Relaxed crystal structures

MgCoSb6 (P-3m1), relaxed in r2SCAN+rVV10:
{"group": "P-3m1", "cell": {"a": 4.15, "c": 13.518}, "sites": [["Mg", "1a", 0, 0, 0], ["Co", "1b", 0, 0, 0.5], ["Sb", "2c", 0, 0, 0.2672], ["Sb", "2d", "1/3", "2/3", 0.1319], ["Sb", "2d", "1/3", "2/3", 0.577]]}

MgCoSb6 (Pn-3), relaxed in r2SCAN+rVV10:
{"group": "Pn-3", "origin": 1, "cell": {"a": 9.475}, "sites": [["Co", "4b", 0.25, 0.25, 0.25], ["Mg", "4c", 0.75, 0.75, 0.75], ["Sb", "24h", 0.0171, 0.3463, 0.152]]}

MgSb3 (Im-3), no spin, relaxed in r2SCAN+rVV10:
{"group": "Im-3", "cell": {"a": 10.021}, "sites": [["Mg", "8c", 0.25, 0.25, 0.25], ["Sb", "24g", 0, 0.3587, 0.1406]]}

MgCoSb6 (Pmmm), relaxed in r2SCAN+rVV10:
{"group": "Pmmm", "cell": {"a": 9.39, "b": 9.303, "c": 19.565}, "sites": [["Co", "8A", 0.2493, 0.2513, 0.1138], ["Mg", "8A", 0.2501, 0.2413, 0.3656], ["Sb", "4y", 0.3373, 0.1581, 0], ["Sb", "4u", 0, 0.3377, 0.0741], ["Sb", "4x", 0.3428, 0.5, 0.0767], ["Sb", "4w", 0.1589, 0, 0.1457], ["Sb", "4v", 0.5, 0.1658, 0.1575], ["Sb", "8A", 0.1553, 0.3431, 0.2274], ["Sb", "4v", 0.5, 0.1508, 0.3027], ["Sb", "4w", 0.1443, 0, 0.2934], ["Sb", "4u", 0, 0.3468, 0.4288], ["Sb", "4x", 0.3512, 0.5, 0.4281], ["Sb", "4z", 0.3517, 0.15, 0.5]]}

MgCoSb6 (C2/m), relaxed in r2SCAN+rVV10:
{"group": "C2/m", "cell": {"a": 13.202, "b": 9.314, "c": 35.301, "beta": 100.82}, "sites": [["Mg", "4e", 0.25, 0.25, 0], ["Mg", "8j", 0.0581, 0.2531, 0.1114], ["Mg", "8j", 0.8602, 0.2513, 0.2195], ["Co", "8j", 0.6587, 0.252, 0.3196], ["Co", "8j", 0.4547, 0.2496, 0.4097], ["Co", "4f", 0.25, 0.25, 0.5], ["Sb", "8j", 0.0809, 0.3487, 0.0326], ["Sb", "4i", 0.2749, 0, 0.049], ["Sb", "4i", 0.3294, 0, 0.1684], ["Sb", "4i", 0.1592, 0, 0.1067], ["Sb", "4i", 0.4454, 0, 0.1106], ["Sb", "8j", 0.7618, 0.1514, 0.1415], ["Sb", "8j", 0.858, 0.1519, 0.0772], ["Sb", "8j", 0.6929, 0.3424, 0.2554], ["Sb", "8j", 0.5326, 0.3488, 0.1883], ["Sb", "4i", 0.8839, 0, 0.2652], ["Sb", "4i", 0.9412, 0, 0.3786], ["Sb", "4i", 0.7466, 0, 0.3184], ["Sb", "4i", 0.0769, 0, 0.3227], ["Sb", "8j", 0.3408, 0.1573, 0.3485], ["Sb", "8j", 0.4821, 0.1542, 0.2917], ["Sb", "8j", 0.2999, 0.336, 0.4379], ["Sb", "8j", 0.1096, 0.3362, 0.3815], ["Sb", "4i", 0.4676, 0, 0.4416], ["Sb", "4i", 0.3353, 0, 0.4985], ["Sb", "8j", 0.069, 0.1573, 0.4702]]}

MgCoSb6 (P-1), relaxed in r2SCAN+rVV10:
{"group": "P-1", "cell": {"a": 7.906, "b": 9.04, "c": 36.449, "alpha": 86.41, "beta": 95.39, "gamma": 55.14}, "sites": [["Co", "2i", 0.344, 0.6227, 0.3234], ["Co", "2i", 0.3441, 0.1222, 0.3235], ["Co", "2i", 0.9221, 0.8102, 0.4117], ["Co", "2i", 0.922, 0.3122, 0.4117], ["Co", "1f", 0.5, 0, 0.5], ["Co", "1h", 0.5, 0.5, 0.5], ["Sb", "2i", 0.4178, 0.6892, 0.2601], ["Sb", "2i", 0.4185, 0.0134, 0.2602], ["Sb", "2i", 0.1088, 0.8643, 0.193], ["Sb", "2i", 0.1089, 0.181, 0.1933], ["Sb", "2i", 0.8263, 0.1437, 0.2747], ["Sb", "2i", 0.901, 0.0793, 0.382], ["Sb", "2i", 0.5211, 0.2842, 0.3226], ["Sb", "2i", 0.1936, 0.946, 0.3303], ["Sb", "2i", 0.7072, 0.843, 0.3516], ["Sb", "2i", 0.7072, 0.5246, 0.3515], ["Sb", "2i", 0.9854, 0.7248, 0.2943], ["Sb", "2i", 0.9856, 0.3935, 0.2942], ["Sb", "2i", 0.6061, 0.0455, 0.4394], ["Sb", "2i", 0.6061, 0.379, 0.4394], ["Sb", "2i", 0.2371, 0.2459, 0.3837], ["Sb", "2i", 0.2371, 0.5756, 0.3837], ["Sb", "2i", 0.9421, 0.5433, 0.443], ["Sb", "2i", 0.6736, 0.6636, 0.4987], ["Sb", "2i", 0.1407, 0.0962, 0.4709], ["Sb", "2i", 0.1408, 0.7778, 0.4709], ["Mg", "2i", 0.7457, 0.4413, 0.2213], ["Mg", "2i", 0.7462, 0.9532, 0.2213], ["Mg", "2i", 0.3878, 0.131, 0.1417], ["Mg", "2i", 0.3895, 0.6609, 0.1417], ["Mg", "2i", 0.0633, 0.5503, 0.1645], ["Sb", "2i", 0.6562, 0.754, 0.1744], ["Sb", "2i", 0.4989, 0.3295, 0.1853], ["Sb", "2i", 0.5093, 0.8485, 0.0927], ["Sb", "2i", 0.5005, 0.3505, 0.1012], ["Sb", "2i", 0.0557, 0.5737, 0.0837], ["Sb", "2i", 0.0563, 0.0767, 0.0898], ["Sb", "2i", 0.5289, 0.1089, 0.0262], ["Sb", "2i", 0.5316, 0.5963, 0.0287], ["Sb", "2i", 0.9848, 0.8824, 0.0341], ["Sb", "2i", 0.9839, 0.3651, 0.0335]]}

MgCoSb6 (C2/m), relaxed in r2SCAN+rVV10:
{"group": "C2/m", "cell": {"a": 13.218, "b": 9.261, "c": 9.635, "beta": 133.85}, "sites": [["Mg", "4e", 0.25, 0.25, 0], ["Co", "4f", 0.25, 0.25, 0.5], ["Sb", "4i", 0.3258, 0, 0.4799], ["Sb", "4i", 0.3697, 0, 0.2273], ["Sb", "8j", 0.0185, 0.1565, 0.3673], ["Sb", "8j", 0.1516, 0.3429, 0.176]]}

MgCoSb6 (C2/m), relaxed in r2SCAN+rVV10:
{"group": "C2/m", "cell": {"a": 13.005, "b": 8.998, "c": 36.887, "beta": 100.75}, "sites": [["Co", "8j", 0.6575, 0.2503, 0.3251], ["Co", "8j", 0.4539, 0.2494, 0.4125], ["Co", "4f", 0.25, 0.25, 0.5], ["Sb", "8j", 0.693, 0.3364, 0.263], ["Sb", "8j", 0.5301, 0.3422, 0.1988], ["Sb", "4i", 0.8895, 0, 0.2739], ["Sb", "4i", 0.9407, 0, 0.3825], ["Sb", "4i", 0.7462, 0, 0.3237], ["Sb", "4i", 0.0793, 0, 0.3302], ["Sb", "8j", 0.3414, 0.1594, 0.3531], ["Sb", "8j", 0.4756, 0.1674, 0.2962], ["Sb", "8j", 0.2981, 0.3331, 0.4399], ["Sb", "8j", 0.109, 0.3345, 0.3848], ["Sb", "4i", 0.4666, 0, 0.4436], ["Sb", "4i", 0.3368, 0, 0.4986], ["Sb", "8j", 0.068, 0.1595, 0.4712], ["Mg", "8j", 0.848, 0.2545, 0.2213], ["Mg", "8j", 0.1615, 0.2016, 0.1459], ["Mg", "4i", 0.5177, 0, 0.1512], ["Sb", "4i", 0.3226, 0, 0.1696], ["Sb", "4i", 0.7357, 0, 0.1686], ["Sb", "4i", 0.3808, 0, 0.0771], ["Sb", "4i", 0.7944, 0, 0.0971], ["Sb", "8j", 0.5006, 0.2912, 0.0804], ["Sb", "8j", 0.184, 0.2537, 0.0486], ["Sb", "4i", 0.0912, 0, -0.0166], ["Sb", "4i", 0.6075, 0, 0.0005]]}

MgCoSb6 (C2/c), relaxed in r2SCAN+rVV10:
{"group": "C2/c", "cell": {"a": 19.412, "b": 6.522, "c": 6.479, "beta": 99.21}, "sites": [["Mg", "4e", 0, 0.6222, 0.25], ["Co", "4c", 0.25, 0.25, 0], ["Sb", "8f", 0.088, 0.2514, 0.43], ["Sb", "8f", 0.1214, 0.1842, 0.0022], ["Sb", "8f", 0.223, 0.3949, 0.633]]}
